Relaxed structures: Fm-3m BaTe(100) on P21/c TaON(100)

1 cell of BaTe(100) on 1 of TaON(100), with [01-1] along [010]; the film is strained by +4.2% and +1.4% in the plane and −0.6% along its normal. The learned potential PET-MAD placed the film on the substrate, for up to three pairs of terminations. DFT then relaxed up to 6 Å on each side of the interface, with the rest of the substrate held and the rest of the film rigid, and the same atoms of each slab alone.

The interface (6 Ba, 16 N, 16 O, 16 Ta and 6 Te atoms), relaxed in r2SCAN+rVV10:
60
Lattice="5.0313 0 0 0 5.1739 0 0 0 51.84" pbc="T T F"
O 1.169 0.209 6.662
O 1.349 2.797 6.661
Ta 2.158 1.401 7.804
Ta 0.357 3.987 7.807
N 3.767 0.172 8.395
N 3.779 2.757 8.397
N 1.295 0.059 9.149
N 1.22 2.645 9.15
Ta 4.754 1.399 9.764
Ta 2.793 3.986 9.762
O 3.395 2.288 10.889
O 4.152 4.875 10.888
O 0.858 1.373 11.542
O 1.659 3.96 11.541
Ta 2.291 2.242 12.646
Ta 0.225 4.829 12.646
N 3.742 0.995 13.377
N 3.805 3.582 13.377
N 1.29 0.886 13.937
N 1.226 3.473 13.937
Ta 4.807 2.226 14.668
Ta 2.74 4.813 14.668
O 4.168 0.496 15.792
O 3.379 3.083 15.792
O 0.864 2.208 16.41
O 1.652 4.795 16.41
Ta 0.225 0.478 17.534
Ta 2.291 3.065 17.534
N 3.742 1.818 18.265
N 3.805 4.405 18.265
N 1.29 1.709 18.824
N 1.226 4.296 18.824
Ta 2.74 0.463 19.556
Ta 4.807 3.049 19.556
O 4.176 1.319 20.671
O 3.372 3.905 20.669
O 1.651 0.437 21.314
O 0.878 3.022 21.302
Ta 0.254 1.307 22.423
Ta 2.258 3.892 22.434
N 3.826 0.037 23.065
N 3.764 2.658 23.069
N 1.272 2.554 23.772
N 1.245 5.139 23.79
Ta 2.829 1.326 24.323
Ta 4.712 3.916 24.486
O 3.617 5.102 25.546
O 3.79 2.467 25.552
Te 1.183 3.808 27.553
Ba 3.833 1.202 27.834
Ba 1.204 3.808 31.176
Te 3.713 1.223 31.271
Ba 3.723 1.223 34.704
Te 1.208 3.81 34.704
Te 3.723 1.223 38.193
Ba 1.208 3.81 38.193
Ba 3.732 1.229 41.694
Te 1.208 3.814 41.673
Te 3.727 1.226 45.146
Ba 1.215 3.812 45.066

The strained slab of Fm-3m BaTe(100) alone (6 Ba and 6 Te atoms), relaxed in r2SCAN+rVV10:
12
Lattice="5.0313 0 0 0 5.1739 0 0 0 30.72" pbc="T T F"
Ba 3.767 1.224 6.743
Te 1.248 3.814 6.664
Te 3.761 1.228 10.135
Ba 1.248 3.812 10.113
Ba 3.761 1.223 13.614
Te 1.245 3.81 13.614
Te 3.761 1.223 17.104
Ba 1.245 3.81 17.104
Ba 3.769 1.229 20.605
Te 1.246 3.815 20.583
Ba 1.252 3.812 23.976
Te 3.765 1.227 24.056
